Relaxed surfaces of MnSbPt (F-43m)

Miller indices refer to the conventional cell with roughly a = 6.2 Å. A slab's termination, or an adsorbate's site, needn't be the most stable one. Unless it was free, the lattice is the bulk crystal's, which may come from another functional.

A (111) slab (3 Mn, 3 Pt and 3 Sb atoms, net moment 12.4 μB), relaxed in RPBE with the first 5 atoms held:
9
Lattice="4.4462 0 0 -2.2231 3.8505 0 0 0 23.3558" pbc="T T F"
Sb 0 2.567 5.949
Pt 2.223 1.284 6.834
Mn 0 0 7.665
Sb 2.223 1.284 9.52
Pt 0 0 10.428
Mn 0 2.567 11.273
Sb 0 0 13.19
Pt 0 2.567 13.99
Mn 2.223 1.284 14.695

A (111) slab (3 Mn, 3 Pt and 3 Sb atoms, net moment 12.4 μB), relaxed in RPBE with the first 5 atoms held:
9
Lattice="4.4462 0 0 -2.2231 3.8505 0 0 0 23.3558" pbc="T T F"
Mn 2.223 1.284 6.124
Pt 0 2.567 6.826
Sb 0 0 7.647
Mn 0 2.567 9.52
Pt 0 0 10.428
Sb 2.223 1.284 11.335
Mn 0 0 13.191
Pt 2.223 1.284 14.021
Sb 0 2.567 14.907

A (111) slab with O added as an adsorbate (9 Mn, 1 O, 9 Pt and 9 Sb atoms, net moment 35.9 μB), relaxed in RPBE with the first 15 atoms held:
28
Lattice="0 7.7011 0 -6.6693 3.8505 0 0 0 23.3558" pbc="T T F"
Sb -4.446 2.567 5.949
Sb 0 2.567 5.949
Sb -2.223 6.418 5.949
Pt -2.223 1.284 6.834
Pt -4.446 5.134 6.834
Pt 0 5.134 6.834
Mn 0 0 7.665
Mn -2.223 3.851 7.665
Mn -4.446 7.701 7.665
Sb -2.223 1.284 9.52
Sb -4.446 5.134 9.52
Sb 0 5.134 9.52
Pt 0 0 10.428
Pt -2.223 3.851 10.428
Pt -4.446 7.701 10.428
Mn -4.446 2.572 11.273
Mn -6.665 6.415 11.273
Mn -2.228 6.415 11.273
Sb -2.172 3.821 13.193
Sb -0.051 7.672 13.193
Sb -4.446 7.76 13.193
Pt -4.446 2.653 13.979
Pt -6.595 6.375 13.979
Pt -2.298 6.374 13.979
Mn -2.223 1.283 14.708
Mn 0 5.134 14.708
Mn -4.447 5.134 14.878
O -4.447 5.134 16.479

A (111) slab (9 Mn, 9 Pt and 9 Sb atoms, net moment 37.3 μB), relaxed in RPBE with the first 15 atoms held:
27
Lattice="0 7.7011 0 -6.6693 3.8505 0 0 0 23.3558" pbc="T T F"
Sb -4.446 2.567 5.949
Sb 0 2.567 5.949
Sb -2.223 6.418 5.949
Pt -2.223 1.284 6.834
Pt -4.446 5.134 6.834
Pt 0 5.134 6.834
Mn 0 0 7.665
Mn -2.223 3.851 7.665
Mn -4.446 7.701 7.665
Sb -2.223 1.284 9.52
Sb -4.446 5.134 9.52
Sb 0 5.134 9.52
Pt 0 0 10.428
Pt -2.223 3.851 10.428
Pt -4.446 7.701 10.428
Mn -4.446 2.567 11.273
Mn 0 2.567 11.273
Mn -2.223 6.418 11.273
Sb 0 0 13.196
Sb -2.223 3.851 13.196
Sb -4.446 7.701 13.196
Pt -4.446 2.567 13.991
Pt 0 2.567 13.991
Pt -2.223 6.418 13.991
Mn -2.223 1.284 14.687
Mn -4.446 5.134 14.688
Mn 0 5.134 14.687
